Relaxed point defects in Ba5Nb2O10 (Cmc21)

Each is one defect in a periodic cell, named by the atoms that it adds and removes. Nearby atoms may have rearranged, and its site needn't be the most stable one. Unless it was free, the lattice is the bulk crystal's, which may come from another functional.

One interstitial H atom (Ba30HNb12O60, charge +1), loosely relaxed in r2SCAN:
103
Lattice="-9.0668 -5.3011 0 9.0668 -5.3011 0 0 0 18.1957" pbc="T T T"
Ba -0.007 -0.034 0.029
O -6.031 -5.398 0.071
O 0.005 -5.395 0.114
O 6.048 -5.399 0.104
O -1.562 -8.26 0.439
O 1.557 -8.243 0.416
O -4.565 -2.969 0.352
O 1.477 -2.968 0.393
O 4.568 -2.944 0.414
O -1.465 -2.935 0.454
Ba -6.079 -6.899 2.086
Ba 0.008 -6.919 2.097
Ba 5.96 -6.939 2.077
O 3.062 -6.068 2.445
O -3.063 -6.019 2.468
O 0.238 -0.727 2.464
Ba 3.012 -8.664 2.8
Ba -3.049 -8.609 2.809
Ba 0.014 -3.318 2.809
O 6.087 -5.49 4.411
O -6.015 -5.489 4.476
O 0.021 -5.472 4.47
O 1.385 -8.062 4.67
O -1.406 -8.031 4.685
O -1.643 -2.78 4.651
O 1.61 -2.756 4.724
O 4.396 -2.801 4.69
O -4.432 -2.728 4.685
Ba 0.029 -10.554 4.882
Ba -3.019 -5.254 4.909
Ba 3.027 -5.28 4.894
Nb 0.003 -7.037 5.549
Nb 6.058 -7.03 5.518
Nb -6.036 -7.052 5.551
Ba -3.027 -8.76 6.94
Ba 3.049 -8.766 6.931
O -4.649 -6.318 6.93
O 1.393 -6.32 6.948
O -7.373 -6.242 6.945
O 4.748 -6.215 6.921
Ba 0.007 -3.498 6.935
O -1.606 -1.008 6.893
O -1.323 -6.268 6.965
O -0.007 -8.58 7.162
O -3.039 -3.263 7.164
O 2.995 -3.268 7.2
Nb -6.015 -6.988 8.486
Nb 0.039 -7.028 8.498
Nb 6.084 -6.983 8.453
Ba -9.054 -5.295 8.885
Ba -2.979 -5.275 9.047
Ba 3.029 -5.262 9.066
O -5.942 -5.162 9.145
O 0.089 -5.212 9.203
O 6.192 -5.164 9.155
O -4.568 -7.657 9.542
O 4.607 -7.5 9.533
O -1.531 -2.362 9.495
O 1.473 -7.714 9.557
O -1.415 -7.618 9.6
O 1.573 -2.215 9.576
Ba -5.804 -3.662 11.134
Ba 0.083 -3.652 11.148
Ba 6.054 -3.671 11.144
O -3.183 -4.522 11.526
O -0.155 -10.043 11.569
O 2.872 -4.55 11.557
H -8.331 -5.075 11.77
Ba 0.079 -7.182 11.946
Ba 3.056 -1.962 11.938
Ba -2.932 -1.935 11.925
O -6.341 -5.042 13.427
O -0.104 -5.082 13.5
O 5.968 -5.084 13.531
O -1.64 -7.88 13.703
O 4.353 -7.893 13.686
O -4.437 -7.769 13.834
O 1.336 -2.532 13.758
O 1.563 -7.737 13.876
O -1.461 -2.52 13.881
Ba -3.013 -5.316 13.988
Ba 3.036 -5.339 14.015
Ba -0.068 -0.102 14.272
Nb 2.959 -8.859 14.597
Nb -0.021 -3.57 14.644
Nb 6.023 -3.531 14.634
O -4.762 -4.369 15.933
O 1.617 -9.608 16.045
O 1.321 -4.336 16.002
O 4.674 -4.305 16.037
O 7.37 -4.323 16.03
Ba -0.036 -7.125 16.112
O -1.376 -4.319 16.059
Ba -3.089 -1.859 16.119
Ba 3.02 -1.875 16.128
O 3.049 -7.324 16.235
O -2.991 -7.32 16.256
O 0.006 -2.005 16.278
Nb -6.074 -3.592 17.546
Nb -0.025 -3.59 17.587
Nb 6.036 -3.591 17.583
Ba -3.049 -5.345 18.188
Ba 3.003 -5.336 18.172

One interstitial H atom (Ba30HNb12O60, charge -1), loosely relaxed in r2SCAN:
103
Lattice="-9.0668 -5.3011 0 9.0668 -5.3011 0 0 0 18.1957" pbc="T T T"
O -5.812 -5.269 0.171
Ba 3.071 -5.287 0.215
O -4.502 -2.772 0.231
O 1.425 -2.559 0.183
O -1.547 -7.983 0.263
O 0.329 -5.237 0.264
O 6.308 -5.248 0.264
O -1.471 -2.975 0.403
O 4.582 -2.904 0.415
O 1.599 -8.196 0.494
Ba 6.075 -6.96 2.132
Ba -6.105 -6.874 2.127
Ba -0.098 -6.92 2.102
O 3.651 -6.315 2.479
O -2.943 -6.02 2.47
H 2.427 -3.988 2.467
O 0.243 -0.628 2.469
Ba 3.091 -8.732 2.798
Ba -3.088 -8.649 2.801
Ba 0.043 -3.259 2.781
O 0.041 -5.462 4.43
O -5.98 -5.466 4.547
O 6.125 -5.479 4.498
O 1.373 -8.037 4.559
O -1.412 -8.008 4.673
Ba 3.047 -5.261 4.738
O -1.632 -2.791 4.696
O 4.373 -2.798 4.693
O -4.406 -2.794 4.783
O 1.524 -2.63 4.827
Ba 0.04 -10.554 4.936
Ba -2.993 -5.266 4.931
Nb 0.032 -7.024 5.517
Nb -6.035 -7.047 5.598
Nb 6.066 -7.048 5.572
Ba -3.02 -8.779 6.949
O 1.429 -6.353 6.885
O -1.288 -6.229 6.928
Ba 3.045 -8.772 6.964
O -4.6 -6.363 6.97
O -7.316 -6.172 7.024
O 4.75 -6.238 6.961
Ba 0.003 -3.463 6.959
O -1.588 -1.056 6.956
O -0.018 -8.584 7.135
O -3.03 -3.286 7.23
O 2.974 -3.26 7.221
Nb -6.012 -6.986 8.526
Nb 0.033 -7.017 8.457
Nb 6.083 -7.002 8.507
Ba 0.01 -10.555 9.088
Ba -3.008 -5.282 9.09
Ba 3.037 -5.266 9.064
O 0.157 -5.204 9.138
O 6.189 -5.167 9.144
O -5.841 -5.172 9.189
O 1.465 -7.739 9.497
O -1.444 -7.549 9.54
O -4.586 -7.719 9.573
O 4.597 -7.496 9.604
O -1.555 -2.386 9.578
O 1.573 -2.184 9.627
Ba -5.906 -3.694 11.199
Ba 0.142 -3.726 11.186
Ba 6.182 -3.712 11.189
O -0.328 -9.851 11.567
O -3.355 -4.577 11.566
O 2.692 -4.597 11.568
Ba 0.083 -7.267 11.927
Ba -2.944 -1.97 11.953
Ba 3.097 -1.978 11.955
O 1.072 -2.421 13.528
O -1.908 -7.737 13.559
O 4.134 -7.735 13.575
O -6.066 -5.14 13.595
O 0.003 -5.142 13.603
O 6.06 -5.141 13.612
O 1.334 -8.083 13.935
O -1.734 -2.844 13.95
Ba -0.021 -10.566 14.035
Ba -3.045 -5.285 14.036
O 4.344 -2.824 13.959
Ba 2.996 -5.293 14.064
Nb 2.977 -8.84 14.635
Nb -0.058 -3.52 14.626
Nb 6.008 -3.527 14.639
O -4.646 -4.159 15.947
O -1.607 -9.435 15.977
O 1.406 -4.115 15.957
O -7.319 -4.45 16.149
O -0.222 -1.986 16.145
O -3.188 -7.287 16.177
O 2.864 -7.283 16.201
Ba -0.008 -7.053 16.154
Ba 6.008 -7.071 16.168
O -1.236 -4.523 16.152
O 4.81 -4.497 16.171
Ba 2.998 -1.763 16.178
Nb 3.022 -8.814 17.573
Nb 0.014 -3.549 17.553
Nb 6.039 -3.547 17.567
Ba -3.043 -5.316 18.18
Ba 0.021 -0.02 18.178

One interstitial H atom (Ba30HNb12O60, atomic moments summing to 0.4 μB), loosely relaxed in r2SCAN:
103
Lattice="-9.0668 -5.3011 0 9.0668 -5.3011 0 0 0 18.1957" pbc="T T T"
O 0.323 -5.229 0.242
O 6.271 -5.229 0.229
O -1.567 -7.95 0.278
O 4.465 -7.948 0.317
O -5.776 -5.24 0.255
O 1.409 -2.583 0.261
O -1.498 -2.978 0.424
O 4.569 -2.887 0.35
O 1.546 -8.265 0.495
Ba -6.04 -6.945 2.107
Ba -0.04 -6.888 2.104
Ba 6.12 -6.893 2.108
O 3.205 -6.104 2.462
O -2.924 -6.004 2.476
H 3.03 -5.114 2.473
O -0.101 -0.695 2.48
Ba 3.075 -8.703 2.839
Ba -3.021 -8.603 2.802
Ba 0.045 -3.301 2.801
O -6.024 -5.467 4.456
O 0.055 -5.469 4.462
O 6.051 -5.472 4.477
O 1.374 -8.07 4.612
O -1.415 -8.016 4.716
O -1.651 -2.78 4.669
O 4.415 -2.753 4.699
O -4.446 -2.731 4.739
O 1.595 -2.7 4.759
Ba 0.008 -10.546 4.926
Ba -2.984 -5.262 4.93
Ba 3.056 -5.2 5.094
Nb 0.028 -7.033 5.537
Nb -6.028 -7.014 5.561
Nb 6.062 -7.035 5.557
O 1.425 -6.333 6.922
O -1.295 -6.228 6.945
O -1.612 -1.033 6.929
Ba 3.035 -8.772 7.006
Ba -2.998 -8.731 6.993
O -4.637 -6.304 6.952
O -7.342 -6.209 6.979
O 4.733 -6.225 6.97
Ba -0.002 -3.436 6.994
O -0.007 -8.573 7.163
O -3.052 -3.274 7.191
O 3.003 -3.28 7.183
Nb -6.016 -6.997 8.497
Nb 0.033 -7.002 8.481
Nb 6.065 -7.002 8.498
Ba 0.014 -10.559 9.096
Ba -3.016 -5.258 9.104
Ba 3.033 -5.253 9.109
O -5.915 -5.192 9.207
O 0.13 -5.189 9.166
O 6.185 -5.182 9.165
O -4.569 -7.712 9.531
O 1.476 -7.705 9.518
O -1.453 -7.551 9.545
O -1.556 -2.409 9.533
O 4.586 -7.53 9.58
O 1.565 -2.242 9.564
Ba -5.921 -3.695 11.213
Ba 0.144 -3.698 11.193
Ba 6.182 -3.698 11.183
O -0.28 -9.843 11.56
O -3.375 -4.564 11.568
O 2.703 -4.542 11.557
Ba 0.079 -7.262 11.925
Ba -2.948 -1.971 11.933
Ba 3.096 -1.931 11.927
O -1.89 -7.728 13.556
O 4.169 -7.728 13.616
O -6.022 -5.133 13.65
O 0.038 -5.138 13.622
O 6.085 -5.134 13.596
O 1.133 -2.427 13.576
O 1.362 -8.089 13.929
O -1.671 -2.82 13.915
O 4.374 -2.804 13.905
Ba -0.007 -10.568 14.03
Ba -3.042 -5.271 14.039
Ba 3.005 -5.267 14.006
Nb -0.031 -3.522 14.64
Nb 6.01 -3.521 14.617
Nb 2.986 -8.819 14.667
O -1.604 -9.423 15.981
O -4.63 -4.117 16.02
O 1.437 -4.113 15.993
Ba -0.031 -7.052 16.119
Ba 6.026 -7.067 16.129
Ba -6.063 -7.027 16.139
O -1.23 -4.491 16.145
O 4.803 -4.476 16.116
O -3.173 -7.271 16.151
O 2.843 -7.267 16.213
O -7.294 -4.457 16.17
O -0.191 -1.98 16.171
Nb -3.005 -8.813 17.546
Nb 3.017 -8.823 17.608
Nb -0.007 -3.523 17.57
Ba 3.045 -5.272 18.026
Ba -3.035 -5.314 18.186
Ba -0.002 -0.008 18.19

One interstitial H atom (Ba30HNb12O60, charge +1), loosely relaxed in HSE06:
103
Lattice="-9.0668 -5.3011 0 9.0668 -5.3011 0 0 0 18.1957" pbc="T T T"
O -6.119 -5.438 0.037
Ba -3.075 -5.384 0.004
O 5.95 -5.438 0.04
Ba -0.045 -0.066 0.048
O -0.075 -5.424 0.073
O -4.572 -3.116 0.336
O -1.571 -8.413 0.412
O 1.467 -3.102 0.408
O 4.599 -2.916 0.436
O 1.587 -8.225 0.451
O -1.43 -2.909 0.501
Ba 5.833 -6.941 2.048
Ba -6.194 -6.926 2.067
Ba -0.174 -6.922 2.075
O 3.356 -6.075 2.449
O -2.668 -6.062 2.458
O 0.433 -0.736 2.466
Ba 2.951 -8.651 2.834
Ba -3.086 -8.632 2.839
Ba -0.043 -3.327 2.857
O -5.797 -5.568 4.43
O 0.236 -5.554 4.435
O 6.32 -5.581 4.363
O -1.311 -8.034 4.645
O -4.334 -2.725 4.631
O 1.703 -2.744 4.674
O 1.459 -8.172 4.792
O -1.572 -2.915 4.793
O 4.46 -2.907 4.792
Ba -8.998 -5.268 4.877
Ba -2.973 -5.279 4.898
Ba 3.066 -5.291 4.896
Nb -2.936 -1.76 5.518
Nb -5.971 -7.073 5.556
Nb 0.067 -7.066 5.555
Ba -2.958 -8.751 6.929
Ba 3.119 -8.747 6.925
O -4.559 -6.415 6.95
O -7.267 -6.183 6.885
O -1.22 -6.202 6.893
O 4.856 -6.162 6.851
Ba 0.072 -3.493 6.928
O -1.523 -1.086 6.911
O 1.475 -6.394 6.972
O -0.067 -8.549 7.204
O -3.104 -3.233 7.205
O 2.944 -3.238 7.241
Nb -5.953 -6.96 8.498
Nb 0.09 -6.988 8.502
Nb 6.115 -6.951 8.46
Ba -9.027 -5.289 8.856
Ba -2.935 -5.237 9.056
O 0.173 -5.162 9.13
Ba 3.042 -5.22 9.091
O -5.815 -5.123 9.064
O 6.284 -5.119 9.081
O -1.565 -2.37 9.522
O -4.601 -7.685 9.609
O 1.443 -7.715 9.599
O -1.402 -7.453 9.601
O 4.624 -7.352 9.561
O 1.603 -2.06 9.592
Ba -5.751 -3.66 11.088
Ba 0.166 -3.635 11.123
Ba 6.198 -3.648 11.095
O -3.318 -4.523 11.53
O -0.322 -10.034 11.565
O 2.589 -4.552 11.559
H -8.459 -4.961 11.694
Ba 0.105 -7.14 11.994
Ba -2.913 -1.957 11.966
Ba 3.065 -1.981 11.989
O -6.535 -4.932 13.344
O 5.764 -4.986 13.443
O -0.292 -5.001 13.469
O -1.744 -7.874 13.642
O 4.253 -7.887 13.64
O 1.241 -2.533 13.729
O -4.511 -7.671 13.946
O 1.495 -7.628 13.99
Ba -3.059 -5.309 14
Ba 2.985 -5.333 14.016
O -1.529 -2.432 13.996
Ba -0.096 -0.109 14.267
Nb 2.884 -8.829 14.581
Nb 5.959 -3.51 14.613
Nb -0.087 -3.546 14.653
O -4.885 -4.426 15.862
O 7.257 -4.376 15.948
O 1.222 -4.383 15.953
O 4.59 -4.243 16.042
O 1.531 -9.545 16.058
Ba -0.09 -7.149 16.143
O -1.454 -4.255 16.098
Ba -3.154 -1.899 16.145
Ba 2.967 -1.906 16.164
O 3.089 -7.355 16.267
O -2.95 -7.342 16.279
O 0.051 -2.026 16.317
Nb -6.123 -3.631 17.538
Nb -0.071 -3.612 17.594
Nb 5.985 -3.629 17.56
Ba 2.961 -5.374 18.188

One interstitial H atom (Ba30HNb12O60, atomic moments summing to 0.4 μB), loosely relaxed in HSE06:
103
Lattice="-9.0668 -5.3011 0 9.0668 -5.3011 0 0 0 18.1957" pbc="T T T"
Ba -3.08 -5.326 0.009
Ba -0.023 -0.021 0.009
O 0.256 -5.296 0.149
O -5.818 -5.298 0.2
O 6.267 -5.302 0.191
O 1.456 -2.747 0.178
O -1.528 -8.116 0.257
O -4.562 -2.812 0.304
O 1.595 -8.263 0.549
O -1.453 -2.984 0.484
O 4.617 -2.925 0.451
Ba -6.218 -6.955 2.082
Ba -0.154 -6.873 2.078
Ba 6.025 -6.944 2.07
O 3.492 -6.08 2.47
O -2.635 -6 2.463
H 3.001 -5.231 2.475
O 0.342 -0.718 2.461
Ba -3.081 -8.601 2.837
Ba 0.023 -3.334 2.832
Ba 3.005 -8.717 2.874
O -5.785 -5.527 4.425
O 6.29 -5.534 4.411
O 0.254 -5.54 4.459
O -4.338 -2.706 4.636
O -1.323 -8.006 4.65
O 1.655 -2.645 4.745
O 1.447 -8.182 4.761
O -1.58 -2.859 4.755
O 4.455 -2.854 4.792
Ba -9.017 -5.274 4.908
Ba -2.943 -5.252 4.915
Ba 3.052 -5.19 5.099
Nb -2.946 -1.741 5.536
Nb 0.076 -7.066 5.555
Nb -5.967 -7.018 5.571
O -1.217 -6.18 6.888
O 4.824 -6.161 6.882
O -7.243 -6.128 6.92
O -1.547 -1.095 6.938
Ba -2.945 -8.709 6.971
Ba 3.081 -8.749 6.975
O -4.563 -6.381 6.975
O 1.488 -6.402 6.96
Ba 0.035 -3.411 6.971
O -0.081 -8.538 7.213
O -3.117 -3.234 7.198
O 2.937 -3.242 7.22
Nb -5.987 -6.955 8.504
Nb 0.058 -6.956 8.496
Nb 6.091 -6.959 8.48
Ba 0.022 -10.523 9.098
Ba -3.005 -5.217 9.104
Ba 3.041 -5.217 9.123
O -5.847 -5.141 9.142
O 0.192 -5.132 9.1
O 6.239 -5.135 9.093
O -4.619 -7.698 9.58
O 1.423 -7.688 9.581
O -1.448 -7.408 9.572
O 4.593 -7.409 9.566
O -1.605 -2.396 9.556
O 1.572 -2.111 9.573
Ba 0.159 -3.678 11.149
Ba 6.214 -3.688 11.15
Ba -5.889 -3.679 11.174
O -0.377 -9.824 11.566
O -3.429 -4.523 11.567
O 2.631 -4.517 11.564
Ba 0.054 -7.27 11.979
Ba -2.971 -1.969 11.965
Ba 3.078 -1.95 11.975
O 1.021 -2.41 13.535
O -1.989 -7.725 13.555
O 4.066 -7.722 13.586
O -6.186 -5.065 13.598
O -0.135 -5.064 13.552
O 5.901 -5.064 13.554
Ba -0.047 -10.554 14.026
O 1.282 -8.021 14.031
Ba -3.075 -5.254 14.029
Ba 2.964 -5.258 14.002
O -1.759 -2.75 13.995
O 4.293 -2.73 14.021
Nb -0.101 -3.496 14.619
Nb 5.942 -3.504 14.63
Nb 2.927 -8.799 14.663
O -1.693 -9.474 15.923
O 1.345 -4.153 15.906
O -4.709 -4.158 15.952
O -3.167 -7.3 16.222
Ba -0.108 -7.055 16.153
Ba 5.967 -7.071 16.157
O -1.305 -4.468 16.154
O 4.738 -4.459 16.164
O -7.352 -4.438 16.201
O -0.206 -1.998 16.198
Ba 2.94 -1.725 16.166
O 2.859 -7.292 16.261
Nb -0.058 -3.563 17.548
Nb 2.981 -8.856 17.608
Nb 6.022 -3.564 17.563
Ba 2.969 -5.253 18.038

One interstitial H atom (Ba30HNb12O60, charge -1), relaxed in HSE06:
103
Lattice="-9.0668 -5.3011 0 9.0668 -5.3011 0 0 0 18.1957" pbc="T T T"
O -5.818 -5.314 0.136
O 1.457 -2.674 0.137
O -1.506 -8.12 0.237
O 0.308 -5.277 0.203
Ba 3.028 -5.283 0.231
O 6.273 -5.291 0.248
O -4.494 -2.887 0.221
O 1.621 -8.242 0.514
O -1.422 -2.987 0.451
O 4.642 -2.91 0.471
Ba 6.006 -6.998 2.11
Ba -6.188 -6.896 2.1
Ba -0.16 -6.9 2.08
O 3.638 -6.34 2.469
O -2.676 -6.039 2.454
H 2.411 -4.025 2.487
O 0.394 -0.653 2.465
Ba 3.017 -8.729 2.844
Ba -3.097 -8.648 2.841
Ba 0.033 -3.288 2.819
O 6.276 -5.552 4.44
O 0.226 -5.541 4.415
O -5.772 -5.543 4.491
O -1.341 -8.005 4.644
O 1.432 -8.176 4.722
Ba 3.059 -5.285 4.729
O -4.341 -2.779 4.734
O -1.588 -2.887 4.766
O 4.409 -2.906 4.775
O 1.578 -2.584 4.81
Ba -9.004 -5.281 4.931
Ba -2.955 -5.271 4.918
Nb 0.079 -7.058 5.531
Nb -5.974 -7.058 5.6
Nb -2.951 -1.766 5.562
Ba -2.968 -8.766 6.937
Ba 3.092 -8.746 6.946
O 1.48 -6.424 6.921
O -1.208 -6.17 6.875
O 4.838 -6.176 6.896
Ba 0.051 -3.46 6.938
O -4.532 -6.441 6.982
O -7.214 -6.089 6.963
O -1.53 -1.124 6.954
O -0.098 -8.549 7.185
O -3.092 -3.25 7.251
O 2.906 -3.215 7.262
Nb 0.056 -6.976 8.469
Nb 6.108 -6.967 8.5
Nb -5.985 -6.94 8.529
Ba 0.021 -10.518 9.087
Ba -2.991 -5.238 9.098
O 0.218 -5.153 9.082
Ba 3.049 -5.23 9.066
O -5.769 -5.116 9.119
O 6.263 -5.128 9.082
O 1.431 -7.71 9.543
O -4.615 -7.685 9.613
O -1.435 -7.417 9.569
O 4.613 -7.381 9.605
O -1.586 -2.369 9.6
O 1.588 -2.052 9.64
Ba 0.175 -3.706 11.142
Ba -5.878 -3.689 11.156
Ba 6.211 -3.709 11.153
O -0.389 -9.804 11.568
O -3.42 -4.529 11.571
O 2.628 -4.548 11.569
Ba 0.066 -7.262 11.959
Ba -2.96 -1.974 11.979
Ba 3.085 -1.98 11.985
O -2.005 -7.735 13.532
O 4.037 -7.727 13.54
O -6.219 -5.073 13.547
O -0.156 -5.068 13.54
O 0.96 -2.404 13.488
O 5.912 -5.083 13.574
Ba -0.042 -10.546 14.029
O 1.266 -8.016 14.033
Ba -3.059 -5.269 14.028
O -1.819 -2.792 14.041
Ba 2.977 -5.275 14.052
O 4.277 -2.771 14.052
Nb 2.921 -8.82 14.63
Nb -0.122 -3.497 14.611
Nb 5.954 -3.513 14.639
O -1.681 -9.481 15.921
O -4.717 -4.197 15.887
O 1.33 -4.137 15.877
O -3.171 -7.314 16.215
O 2.889 -7.31 16.231
Ba -0.05 -7.069 16.203
Ba 5.952 -7.073 16.203
O -1.274 -4.517 16.17
O 4.77 -4.484 16.201
O -7.354 -4.442 16.173
O -0.229 -2.006 16.171
Ba 2.949 -1.762 16.197
Nb -0.016 -3.575 17.538
Nb -6.068 -3.552 17.572
Nb 6.02 -3.584 17.571
Ba -3.073 -5.335 18.179
Ba -0.018 -0.038 18.192

One interstitial Al atom (AlBa30Nb12O60, charge +3), loosely relaxed in r2SCAN:
103
Lattice="-9.0668 -5.3011 0 9.0668 -5.3011 0 0 0 18.1957" pbc="T T T"
O -1.698 -8.027 0.106
Ba 3.012 -5.313 0.087
O 5.935 -5.229 0.104
O 4.406 -2.74 0.211
O 1.692 -7.66 0.503
O 0.155 -4.977 0.469
O -4.718 -3.669 0.798
O 0.983 -2.271 0.792
O -7.032 -5.066 1.107
Al 1.045 -0.915 2.023
Ba -0.47 -7.031 2.076
Ba -4.846 -6.245 2.07
Ba -2.976 -2.067 2.089
O -0.587 -0.38 2.338
O -2.38 -5.281 2.397
O 3.944 -5.841 2.5
Ba 5.897 -4.066 2.741
Ba 0.018 -3.716 2.949
Ba 2.838 -8.252 2.986
O 1.684 -1.568 3.555
O 4.176 -2.782 4.232
O 0.568 -5.724 4.367
O -5.408 -5.216 4.425
O -1.473 -7.812 4.583
O 4.626 -7.84 4.791
O -1.525 -2.735 4.782
O 1.311 -8.453 4.934
O 6.17 -5.408 4.882
Ba 8.876 -5.311 5.046
Ba -2.844 -5.246 5.026
Ba 3.226 -5.297 5.068
Nb -5.991 -6.836 5.201
Nb 0.069 -7.16 5.565
Nb -2.967 -1.841 5.723
O -7.295 -6.129 6.594
O 2.638 -3.229 6.607
O -4.616 -6.529 6.674
Ba -2.961 -8.818 6.963
O 1.429 -6.474 7.003
O -1.212 -6.211 6.956
Ba -5.996 -3.532 7.037
O -0.239 -8.668 7.147
O 4.848 -6.199 7.192
O -3.108 -3.367 7.168
O -1.546 -1.194 7.226
Ba -0.09 -3.607 7.252
Nb 2.959 -1.865 8.154
Nb 0.005 -7.14 8.506
Nb -2.953 -1.788 8.653
O -5.966 -5.453 9.018
O 4.361 -2.82 9.012
Ba -3.08 -5.39 9.072
Ba 3 -5.387 9.075
Ba -8.973 -5.27 9.136
O 1.462 -2.472 9.184
O 1.445 -7.961 9.439
O 0.115 -5.418 9.386
O -1.471 -7.76 9.568
O 4.531 -7.673 9.596
O 6.392 -5.514 9.715
O -1.731 -2.909 9.653
Ba 5.769 -3.455 11.121
Ba -5.938 -3.882 11.192
Ba 0.261 -3.724 11.224
O -3.897 -5.579 11.494
O 2.865 -4.527 11.495
O -8.343 -4.878 11.608
Ba 2.948 -1.779 11.821
Ba 0.229 -7.415 11.917
Ba -3.045 -1.88 11.932
O -1.715 -7.872 13.455
O 6.005 -5.166 13.47
O -1.414 -2.79 13.645
O 0.156 -5.232 13.662
O 4.518 -2.699 13.685
O 1.439 -2.664 13.781
Ba -3.089 -5.415 13.878
O -6.09 -5.204 13.892
Ba 3.006 -5.22 13.938
O -4.583 -2.737 13.883
Ba -8.951 -5.363 14.003
O 1.589 -7.963 14.108
Nb -3.009 -8.833 14.478
Nb -0.006 -3.592 14.649
Nb -5.975 -3.587 14.868
O -1.725 -9.578 15.866
Ba 3.037 -1.835 15.907
O -3.104 -7.288 15.983
Ba 6.033 -6.963 15.961
O 4.668 -4.357 15.96
Ba -0.037 -7.059 16.059
O -1.166 -4.459 16.076
O -0.054 -1.946 16.096
O -4.887 -4.552 16.346
O 1.417 -4.11 16.273
O 1.594 -9.635 16.397
O 3.243 -7.422 16.51
Nb 5.824 -3.51 17.423
Nb 0.048 -3.371 17.625
Nb 2.817 -8.909 17.829
Ba -2.8 -5.226 17.856
Ba 8.664 -5.232 17.868
O -1.693 -2.774 18.153

One interstitial Al atom (AlBa30Nb12O60, charge +1), loosely relaxed in r2SCAN:
103
Lattice="-9.0668 -5.3011 0 9.0668 -5.3011 0 0 0 18.1957" pbc="T T T"
Ba -0.049 -0.092 0.035
O 1.528 -8.296 0.271
O -4.659 -3.164 0.312
O -1.746 -8.45 0.548
O 4.339 -3.558 0.63
O -1.242 -2.963 0.624
O 1.6 -3.702 0.669
Al 3 -4.149 1.833
Ba 5.84 -7.071 1.983
Ba -0.315 -6.746 2.032
O 3.211 -5.88 2.094
Ba -5.827 -6.463 2.297
O -2.921 -5.995 2.385
O -8.331 -5.656 2.502
Ba 2.739 -8.468 2.835
Ba -3.103 -8.612 2.942
Ba 0.14 -2.954 2.962
O 6.397 -5.513 4.264
O 4.69 -7.818 4.449
O 0.23 -5.388 4.362
O -1.3 -7.87 4.6
O -5.839 -5.241 4.652
O -1.598 -2.836 4.805
O 1.496 -7.965 4.884
O -4.566 -7.891 4.899
Ba -2.997 -5.159 4.913
O 1.617 -2.458 4.932
Ba 0.083 -10.389 5.017
Ba 3.005 -5.027 5.076
Nb 6.087 -6.964 5.454
Nb 0.04 -6.873 5.536
Nb -5.968 -6.841 5.695
O 4.792 -6.085 6.803
O -1.286 -6.102 6.879
O -1.601 -0.937 6.924
Ba 3.082 -8.687 7.043
O 1.399 -6.175 7.006
Ba -2.977 -8.616 7.114
O -0.074 -8.479 7.146
O -4.597 -6.224 7.132
O -7.278 -6.02 7.094
Ba 0.019 -3.333 7.084
O -3.151 -3.183 7.085
O 2.983 -3.177 7.24
Nb 6.083 -6.918 8.399
Nb 0.033 -6.951 8.476
Nb -6.017 -6.947 8.597
Ba 0.015 -10.484 9.092
Ba -2.97 -5.155 9.073
Ba 3.041 -5.198 9.092
O 0.011 -5.163 9.224
O 6.08 -5.15 9.198
O 4.569 -7.513 9.436
O -5.908 -5.187 9.383
O -1.569 -2.375 9.428
O 1.425 -7.699 9.539
O -1.509 -7.533 9.467
O -4.624 -7.754 9.623
O 1.51 -2.217 9.585
Ba 0.051 -3.68 11.216
Ba 6.189 -3.656 11.21
Ba -5.893 -3.548 11.175
O -0.405 -9.848 11.555
O 2.556 -4.682 11.551
O -3.013 -4.497 11.557
Ba -2.888 -1.934 11.842
Ba 0.007 -7.229 11.893
Ba 3.02 -2.033 11.921
O -6.165 -5.199 13.409
O 4.4 -7.969 13.616
O 5.939 -5.164 13.564
O -0.156 -5.144 13.602
O 1.594 -7.918 13.716
O -4.444 -7.873 13.81
O -1.681 -7.884 13.826
O 1.357 -2.605 13.809
Ba -3.01 -5.381 13.922
Ba 2.951 -5.424 13.898
O -1.383 -2.487 13.853
Ba -0.026 -0.067 13.941
Nb -6.044 -3.659 14.52
Nb -0.03 -3.603 14.693
Nb 5.99 -3.628 14.675
O -4.76 -4.551 15.888
O -7.477 -4.422 15.941
Ba -3.057 -1.926 15.912
Ba 2.983 -1.906 15.944
Ba -0.058 -7.338 15.977
O 1.299 -4.513 16
O 4.611 -4.477 16.004
O 3.09 -7.56 16.066
O 7.347 -4.355 16.054
O -1.445 -4.176 16.092
O -3.208 -7.493 16.412
O 0.209 -2.168 16.451
Nb -6.141 -3.832 17.469
Ba 2.962 -5.741 17.647
Nb 5.925 -3.808 17.641
Nb 0.022 -3.755 17.656
O -0.299 -5.613 18.025
Ba -3.036 -5.356 18.043
O 6.123 -5.667 18.107
O -6.141 -5.621 18.122
